Relaxed structures from a DFT study of gaseous SrH; name: strontium monohydride

They can include metastable forms and fragments. An ion may have rearranged or come apart. Learned potentials proposed many of the starting structures.

The neutral form of SrH (1 H and 1 Sr atoms, doublet), relaxed in ωB97X-D3(BJ):
2
pbc="F F F"
Sr 0.889 -0.286 -0.535
H -0.889 0.286 0.535

The cation of SrH (1 H and 1 Sr atoms, charge +1, singlet), relaxed in ωB97X-D3(BJ):
2
pbc="F F F"
Sr 0.841 -0.283 -0.492
H -0.841 0.283 0.492

The anion of SrH (1 H and 1 Sr atoms, charge -1, singlet), relaxed in ωB97X-D3(BJ):
2
pbc="F F F"
Sr 0.943 -0.317 -0.552
H -0.943 0.317 0.552
